Relaxed structures from a DFT study of the etch step HCl(g) → Cl (on 4 Cu) + H (on 2 Cu) (HCl breaking its H-Cl bond) on bare Cu(100)

They can include metastable forms and reference structures, such as a clean host or a free molecule. Learned potentials proposed many of the starting structures, and made any amorphous part.

A slab (ClCu64H), relaxed in r2SCAN+rVV10 with the first 32 atoms held:
66
Lattice="10.07 0 0 0 10.07 0 0 0 22.5" pbc="T T F"
Cu 1.259 1.259 6
Cu 3.776 1.259 6
Cu 6.294 1.259 6
Cu 8.811 1.259 6
Cu 1.259 3.776 6
Cu 3.776 3.776 6
Cu 6.294 3.776 6
Cu 8.811 3.776 6
Cu 1.259 6.294 6
Cu 3.776 6.294 6
Cu 6.294 6.294 6
Cu 8.811 6.294 6
Cu 1.259 8.811 6
Cu 3.776 8.811 6
Cu 6.294 8.811 6
Cu 8.811 8.811 6
Cu 0 0 7.78
Cu 2.518 0 7.78
Cu 5.035 0 7.78
Cu 7.552 0 7.78
Cu 0 2.518 7.78
Cu 2.518 2.518 7.78
Cu 5.035 2.518 7.78
Cu 7.552 2.518 7.78
Cu 0 5.035 7.78
Cu 2.518 5.035 7.78
Cu 5.035 5.035 7.78
Cu 7.552 5.035 7.78
Cu 0 7.552 7.78
Cu 2.518 7.552 7.78
Cu 5.035 7.552 7.78
Cu 7.552 7.552 7.78
Cu 1.258 1.258 9.578
Cu 3.775 1.259 9.573
Cu 6.296 1.259 9.574
Cu 8.813 1.256 9.578
Cu 1.259 3.774 9.574
Cu 3.783 3.783 9.588
Cu 6.287 3.782 9.588
Cu 8.811 3.773 9.573
Cu 1.258 6.296 9.574
Cu 3.783 6.287 9.588
Cu 6.286 6.286 9.586
Cu 8.812 6.297 9.571
Cu 1.256 8.812 9.578
Cu 3.773 8.812 9.573
Cu 6.297 8.812 9.571
Cu 8.814 8.813 9.576
Cu 0 -0.001 11.317
Cu 2.521 0.001 11.313
Cu 5.037 -0.001 11.313
Cu 0 2.52 11.313
Cu 2.519 2.519 11.313
Cu 5.034 2.499 11.309
Cu 7.554 2.517 11.309
Cu -0.001 5.035 11.312
Cu 2.5 5.034 11.308
Cu 7.573 5.038 11.301
Cu 2.515 7.554 11.308
Cu 5.038 7.573 11.301
Cu 7.552 7.552 11.311
Cu 10.066 7.55 11.315
Cu 7.551 10.067 11.315
Cu 5.027 5.027 11.373
H 6.18 6.21 13.638
Cl 5.315 5.335 14.045

A slab (ClCu64H), relaxed in r2SCAN+rVV10 with the first 32 atoms held:
66
Lattice="10.07 0 0 0 10.07 0 0 0 22.5" pbc="T T F"
Cu 1.259 1.259 6
Cu 3.776 1.259 6
Cu 6.294 1.259 6
Cu 8.811 1.259 6
Cu 1.259 3.776 6
Cu 3.776 3.776 6
Cu 6.294 3.776 6
Cu 8.811 3.776 6
Cu 1.259 6.294 6
Cu 3.776 6.294 6
Cu 6.294 6.294 6
Cu 8.811 6.294 6
Cu 1.259 8.811 6
Cu 3.776 8.811 6
Cu 6.294 8.811 6
Cu 8.811 8.811 6
Cu 0 0 7.78
Cu 2.518 0 7.78
Cu 5.035 0 7.78
Cu 7.552 0 7.78
Cu 0 2.518 7.78
Cu 2.518 2.518 7.78
Cu 5.035 2.518 7.78
Cu 7.552 2.518 7.78
Cu 0 5.035 7.78
Cu 2.518 5.035 7.78
Cu 5.035 5.035 7.78
Cu 7.552 5.035 7.78
Cu 0 7.552 7.78
Cu 2.518 7.552 7.78
Cu 5.035 7.552 7.78
Cu 7.552 7.552 7.78
Cu 1.258 1.262 9.578
Cu 3.775 1.259 9.575
Cu 6.295 1.259 9.574
Cu 8.812 1.259 9.578
Cu 1.257 3.774 9.575
Cu 3.773 3.776 9.573
Cu 6.297 3.776 9.574
Cu 8.815 3.776 9.578
Cu 1.257 6.291 9.571
Cu 3.784 6.3 9.585
Cu 6.288 6.299 9.587
Cu 8.812 6.292 9.575
Cu 1.258 8.815 9.573
Cu 3.782 8.806 9.587
Cu 6.287 8.805 9.588
Cu 8.812 8.813 9.574
Cu 2.515 0.002 11.308
Cu 5.036 0.015 11.31
Cu 7.552 -0.001 11.311
Cu 0.001 2.518 11.316
Cu 2.519 2.522 11.314
Cu 5.035 2.516 11.312
Cu 7.551 2.517 11.313
Cu 0.004 5.037 11.316
Cu 2.517 5.038 11.312
Cu 5.035 5.012 11.303
Cu 7.555 5.034 11.308
Cu 2.493 7.549 11.299
Cu -0.001 7.552 11.314
Cu 7.569 7.554 11.31
Cu 0 10.068 11.313
Cu 5.047 7.562 11.367
H 3.665 6.399 13.349
Cl 4.541 7.082 14.042
